Relaxed crystal structures

LiLuW2O8 (P2/c), relaxed in r2SCANh:
{"group": "P2/c", "cell": {"a": 4.949, "b": 5.852, "c": 10.808, "beta": 115}, "sites": [["Li", "2e", 0, 0.2279, 0.25], ["Lu", "2f", 0.5, 0.8179, 0.25], ["W", "4g", 0.2654, 0.3202, 0.0153], ["O", "4g", 0.157, 0.3935, 0.598], ["O", "4g", 0.2286, 0.1267, 0.1334], ["O", "4g", 0.2807, 0.1363, 0.8869], ["O", "4g", 0.3452, 0.4061, 0.3888]]}

LuTaO4 (P2/c), relaxed in r2SCANh:
{"group": "P2/c", "cell": {"a": 5.049, "b": 5.417, "c": 5.225, "beta": 96.04}, "sites": [["Lu", "2e", 0, 0.7692, 0.25], ["Ta", "2f", 0.5, 0.3034, 0.25], ["O", "4g", 0.2674, 0.4328, 0.4992], ["O", "4g", 0.2479, 0.0836, 0.0953]]}

Lu4Hf3O12 (P-1), relaxed in r2SCANh:
{"group": "P-1", "cell": {"a": 6.23, "b": 6.431, "c": 6.253, "alpha": 99.86, "beta": 99.49, "gamma": 98.74}, "sites": [["Hf", "1a", 0, 0, 0], ["Hf", "2i", 0.1507, 0.3289, 0.6038], ["Lu", "2i", 0.6117, 0.1339, 0.3013], ["Lu", "2i", 0.3061, 0.611, 0.1349], ["O", "2i", 0.3155, 0.9409, 0.0696], ["O", "2i", 0.082, 0.3072, 0.9181], ["O", "2i", 0.9718, 0.1136, 0.3229], ["O", "2i", 0.4143, 0.5677, 0.8115], ["O", "2i", 0.8281, 0.4264, 0.5732], ["O", "2i", 0.5858, 0.8212, 0.4186]]}

Lu2Hf5O13 (P1), relaxed in r2SCANh:
{"group": "P1", "cell": {"a": 6.184, "b": 6.334, "c": 6.255, "alpha": 100.82, "beta": 100.06, "gamma": 99.26}, "sites": [["Hf", "1a", 0.983, 0.983, 0.983], ["Hf", "1a", 0.1538, 0.2854, 0.6138], ["Hf", "1a", 0.6188, 0.1401, 0.2898], ["Hf", "1a", 0.2911, 0.613, 0.1485], ["Hf", "1a", 0.8622, 0.6727, 0.4438], ["Lu", "1a", 0.4326, 0.8581, 0.6977], ["Lu", "1a", 0.7014, 0.4283, 0.8718], ["O", "1a", 0.3093, 0.9351, 0.0812], ["O", "1a", 0.0858, 0.307, 0.9443], ["O", "1a", 0.9549, 0.1064, 0.3039], ["O", "1a", 0.5722, 0.4387, 0.2148], ["O", "1a", 0.1938, 0.5638, 0.4423], ["O", "1a", 0.4433, 0.1903, 0.5622], ["O", "1a", 0.3844, 0.5599, 0.844], ["O", "1a", 0.8437, 0.3865, 0.5663], ["O", "1a", 0.5851, 0.8334, 0.3781], ["O", "1a", 0.0907, 0.9503, 0.659], ["O", "1a", 0.6743, 0.0997, 0.9585], ["O", "1a", 0.9541, 0.6853, 0.1285], ["O", "1a", 0.7555, 0.7391, 0.7464]]}

Lu2Hf6O15 (P1), relaxed in r2SCANh:
{"group": "P1", "cell": {"a": 6.198, "b": 6.259, "c": 7.302, "alpha": 88.94, "beta": 106.96, "gamma": 99.63}, "sites": [["Hf", "1a", 0.135, 0.203, 0.304], ["Hf", "1a", 0.1356, 0.2302, 0.7731], ["Hf", "1a", 0.5892, 0.9599, 0.9114], ["Hf", "1a", 0.1282, 0.6785, 0.0323], ["Hf", "1a", 0.6228, 0.4427, 0.1712], ["Hf", "1a", 0.1051, 0.7003, 0.5032], ["Lu", "1a", 0.6353, 0.9603, 0.4301], ["Lu", "1a", 0.6421, 0.4797, 0.6736], ["O", "1a", 0.1953, 0.3457, 0.06], ["O", "1a", 0.486, 0.7151, 0.1013], ["O", "1a", 0.777, 0.1107, 0.1772], ["O", "1a", -0.0193, 0.5084, 0.249], ["O", "1a", 0.2139, 0.8927, 0.278], ["O", "1a", 0.5088, 0.2678, 0.3709], ["O", "1a", 0.7472, 0.6488, 0.437], ["O", "1a", 0.0299, 0.0166, 0.5262], ["O", "1a", 0.2492, 0.3954, 0.5502], ["O", "1a", 0.4531, 0.7993, 0.6371], ["O", "1a", 0.7838, 0.1457, 0.7355], ["O", "1a", 0.041, 0.5469, 0.75], ["O", "1a", 0.242, 0.9515, 0.8935], ["O", "1a", 0.5098, 0.3046, 0.8944], ["O", "1a", 0.7965, 0.7224, 0.9303]]}

Lu2Hf6O15 (P1), no spin, relaxed in r2SCANh:
{"group": "P1", "cell": {"a": 6.214, "b": 6.305, "c": 7.241, "alpha": 89.17, "beta": 106.75, "gamma": 100.73}, "sites": [["Hf", "1a", 0.135, 0.203, 0.304], ["Hf", "1a", 0.139, 0.2167, 0.7682], ["Hf", "1a", 0.5765, 0.9396, 0.9051], ["Hf", "1a", 0.1177, 0.6648, 0.0318], ["Lu", "1a", 0.618, 0.4317, 0.1613], ["Hf", "1a", 0.1008, 0.7015, 0.508], ["Lu", "1a", 0.6149, 0.933, 0.3988], ["Hf", "1a", 0.6509, 0.4231, 0.6669], ["O", "1a", 0.2061, 0.3396, 0.0591], ["O", "1a", 0.4788, 0.7274, 0.1137], ["O", "1a", 0.7785, 0.1027, 0.1644], ["O", "1a", -0.0039, 0.5046, 0.2599], ["O", "1a", 0.1896, 0.8919, 0.261], ["O", "1a", 0.5126, 0.2457, 0.3941], ["O", "1a", 0.7394, 0.633, 0.46], ["O", "1a", 0.0155, 0.0167, 0.5148], ["O", "1a", 0.2706, 0.4013, 0.5591], ["O", "1a", 0.4371, 0.8214, 0.6232], ["O", "1a", 0.789, 0.1415, 0.744], ["O", "1a", 0.0267, 0.5199, 0.7444], ["O", "1a", 0.2185, 0.9247, 0.8754], ["O", "1a", 0.4993, 0.2673, 0.8703], ["O", "1a", 0.7642, 0.6716, 0.9123]]}

LuHf2TaO8 (P1), relaxed in r2SCANh:
{"group": "P1", "cell": {"a": 5.031, "b": 5.247, "c": 5.055, "alpha": 89.72, "beta": 88.77, "gamma": 90.41}, "sites": [["Lu", "1a", 0.267, 0.03, 0.25], ["Hf", "1a", 0.7409, 0.9714, 0.7466], ["Ta", "1a", 0.734, 0.5385, 0.2362], ["Hf", "1a", 0.2775, 0.4731, 0.7393], ["O", "1a", 0.0549, 0.3883, 0.1128], ["O", "1a", 0.9483, 0.6405, 0.5787], ["O", "1a", 0.909, 0.8621, 0.1028], ["O", "1a", 0.0879, 0.1361, 0.6422], ["O", "1a", 0.5556, 0.2538, -0.01], ["O", "1a", 0.4854, 0.7609, 0.4967], ["O", "1a", 0.4702, 0.7223, -0.004], ["O", "1a", 0.5629, 0.2814, 0.489]]}

LuHf2TaO8 (P1), no spin, relaxed in r2SCANh:
{"group": "P1", "cell": {"a": 5.022, "b": 5.25, "c": 5.068, "alpha": 89.52, "beta": 89.49, "gamma": 90.42}, "sites": [["Lu", "1a", 0.267, 0.03, 0.25], ["Hf", "1a", 0.7381, 0.9734, 0.753], ["Hf", "1a", 0.7375, 0.5358, 0.2371], ["Ta", "1a", 0.2803, 0.4704, 0.743], ["O", "1a", 0.0796, 0.3937, 0.0879], ["O", "1a", 0.9727, 0.6452, 0.6041], ["O", "1a", 0.8995, 0.8801, 0.1121], ["O", "1a", 0.0787, 0.1547, 0.6336], ["O", "1a", 0.5495, 0.2493, -0.0144], ["O", "1a", 0.484, 0.7552, 0.5061], ["O", "1a", 0.4571, 0.7234, -0.0154], ["O", "1a", 0.5446, 0.2804, 0.5043]]}

Lu3Hf3TaO13 (R3), relaxed in r2SCANh:
{"group": "R3", "cell": {"a": 9.562, "c": 8.799}, "sites": [["Ta", "3a", 0, 0, 0.983], ["Hf", "9b", 0.7966, 0.7363, 0.3548], ["Lu", "9b", 0.2023, 0.2314, 0.6651], ["O", "9b", 0.1861, 0.0272, 0.1153], ["O", "9b", 0.164, 0.202, 0.402], ["O", "9b", 0.7817, 0.7539, 0.5956], ["O", "9b", 0.1839, 0.2311, 0.9181], ["O", "3a", 0, 0, 0.7594]]}

Lu2Hf4O11 (Cm), no spin, relaxed in r2SCANh:
{"group": "Cm", "cell": {"a": 6.28, "b": 10.796, "c": 6.255, "beta": 109.24}, "sites": [["Hf", "2a", 0.405, 0, 0.135], ["Hf", "2a", 0.8713, 0, 0.6027], ["Hf", "4b", 0.8594, 0.1864, 0.1318], ["Lu", "4b", 0.371, 0.1631, 0.6341], ["O", "4b", 0.2086, 0.1444, 0.202], ["O", "4b", 0.7922, 0.1404, 0.7936], ["O", "2a", 0.2149, 0, 0.7764], ["O", "2a", 0.7806, 0, 0.2368], ["O", "2a", 0.509, 0, 0.4871], ["O", "4b", 0.4904, 0.3192, 0.4882], ["O", "4b", 0.5062, 0.1634, 0.0165]]}

Lu2Hf2O7 (Fd-3m), relaxed in r2SCANh:
{"group": "Fd-3m", "origin": 2, "cell": {"a": 10.353}, "sites": [["Lu", "16d", 0.5, 0.5, 0.5], ["Hf", "16c", 0, 0, 0], ["O", "48f", 0.3408, 0.125, 0.125], ["O", "8b", 0.375, 0.375, 0.375]]}

Lu2Hf5O13 (P-1), relaxed in r2SCANh:
{"group": "P-1", "cell": {"a": 8.052, "b": 8.027, "c": 8.115, "alpha": 73.36, "beta": 72.34, "gamma": 72.93}, "sites": [["Hf", "1a", 0, 0, 0], ["Hf", "1h", 0.5, 0.5, 0.5], ["Hf", "2i", 0.392, 0.21, 0.9148], ["Hf", "2i", 0.909, 0.3964, 0.2079], ["Hf", "2i", 0.2126, 0.9093, 0.392], ["Hf", "2i", 0.8581, 0.7094, 0.4566], ["Lu", "2i", 0.4347, 0.8579, 0.7218], ["Lu", "2i", 0.716, 0.4356, 0.86], ["O", "2i", 0.863, 0.2415, 0.0725], ["O", "2i", 0.0565, 0.8561, 0.2528], ["O", "2i", 0.2449, 0.0584, 0.8838], ["O", "2i", 0.3027, 0.7117, 0.6035], ["O", "2i", 0.6012, 0.3044, 0.7145], ["O", "2i", 0.7208, 0.6154, 0.3021], ["O", "2i", 0.0272, 0.1664, 0.3983], ["O", "2i", 0.3955, 0.0217, 0.1662], ["O", "2i", 0.1597, 0.4012, 0.0238], ["O", "2i", 0.5059, 0.6685, 0.9552], ["O", "2i", 0.9617, 0.5052, 0.6577], ["O", "2i", 0.6799, 0.9502, 0.4935], ["O", "2i", 0.635, 0.6252, 0.6208]]}
